Relaxed structures from a DFT study of the reaction Ru(EtCp)(dmpd)* → Ru(CH3C(CH)CHC(CH2)CH3)(EtCp)* + H* on Ru(0001) precovered with 10.1 H per nm²

They can include metastable forms and reference structures, such as a clean host or a free molecule. Learned potentials proposed many of the starting structures, and made any amorphous part.

A slab (H16Ru100), relaxed in rev-vdW-DF2 with the first 50 atoms held:
116
Lattice="13.5531 0 0 -6.7765 11.7373 0 0 0 25" pbc="T T F"
Ru 0 1.565 6
Ru 2.711 1.565 6
Ru 5.421 1.565 6
Ru 8.132 1.565 6
Ru 10.842 1.565 6
Ru -1.355 3.912 6
Ru 1.355 3.912 6
Ru 4.066 3.912 6
Ru 6.777 3.912 6
Ru 9.487 3.912 6
Ru -2.711 6.26 6
Ru 0 6.26 6
Ru 2.711 6.26 6
Ru 5.421 6.26 6
Ru 8.132 6.26 6
Ru -4.066 8.607 6
Ru -1.355 8.607 6
Ru 1.355 8.607 6
Ru 4.066 8.607 6
Ru 6.776 8.607 6
Ru -5.421 10.955 6
Ru -2.711 10.955 6
Ru 0 10.955 6
Ru 2.711 10.955 6
Ru 5.421 10.955 6
Ru 1.355 0.782 8.138
Ru 4.066 0.782 8.138
Ru 6.777 0.782 8.138
Ru 9.487 0.782 8.138
Ru 12.198 0.782 8.138
Ru 0 3.13 8.138
Ru 2.711 3.13 8.138
Ru 5.421 3.13 8.138
Ru 8.132 3.13 8.138
Ru 10.843 3.13 8.138
Ru -1.355 5.477 8.138
Ru 1.355 5.477 8.138
Ru 4.066 5.477 8.138
Ru 6.777 5.477 8.138
Ru 9.487 5.477 8.138
Ru -2.711 7.825 8.138
Ru 0 7.825 8.138
Ru 2.711 7.825 8.138
Ru 5.421 7.825 8.138
Ru 8.132 7.825 8.138
Ru -4.066 10.172 8.138
Ru -1.355 10.172 8.138
Ru 1.355 10.172 8.138
Ru 4.066 10.172 8.138
Ru 6.777 10.172 8.138
Ru -0.003 1.564 10.258
Ru 2.711 1.565 10.27
Ru 5.424 1.563 10.27
Ru 8.137 1.563 10.257
Ru 10.844 1.558 10.261
Ru -1.357 3.912 10.263
Ru 1.355 3.912 10.267
Ru 4.067 3.911 10.271
Ru 6.78 3.911 10.269
Ru 9.492 3.912 10.263
Ru -2.711 6.258 10.259
Ru 0.001 6.261 10.265
Ru 2.709 6.26 10.263
Ru 5.423 6.26 10.265
Ru 8.132 6.261 10.269
Ru -4.064 8.605 10.256
Ru -1.352 8.607 10.262
Ru 1.36 8.607 10.271
Ru 4.066 8.614 10.251
Ru 6.772 8.607 10.266
Ru 0.005 10.95 10.262
Ru -5.423 10.954 10.257
Ru -2.71 10.955 10.269
Ru 2.718 10.957 10.261
Ru 5.42 10.955 10.269
Ru 9.493 0.779 12.323
Ru 12.19 0.779 12.326
Ru 10.847 3.089 12.345
Ru 2.747 7.839 12.341
Ru 5.4 7.848 12.34
Ru 1.393 10.188 12.345
Ru 4.067 10.172 12.323
Ru 6.771 10.175 12.326
Ru 1.32 0.762 12.361
Ru 4.068 0.784 12.392
Ru 6.815 0.778 12.363
Ru -0.019 3.103 12.361
Ru 2.713 3.125 12.391
Ru 5.421 3.128 12.394
Ru 8.153 3.102 12.363
Ru -1.354 5.455 12.389
Ru 1.38 5.487 12.391
Ru 4.068 5.499 12.361
Ru 6.76 5.487 12.392
Ru 9.485 5.454 12.393
Ru -2.729 7.834 12.386
Ru 0.02 7.838 12.394
Ru 8.114 7.862 12.368
Ru -4.103 10.17 12.364
Ru -1.336 10.186 12.392
H 1.306 2.314 13.42
H 4.063 2.344 13.442
H 6.826 2.322 13.428
H -0.015 4.685 13.413
H 2.706 4.717 13.434
H 5.423 4.72 13.434
H 8.147 4.686 13.418
H 10.841 4.669 13.422
H -1.359 7.043 13.403
H -4.073 7.058 13.412
H 1.375 7.062 13.422
H 6.756 7.091 13.417
H -2.728 9.384 13.41
H 0.022 9.403 13.425
H -4.117 11.71 13.421
H -1.334 11.726 13.426
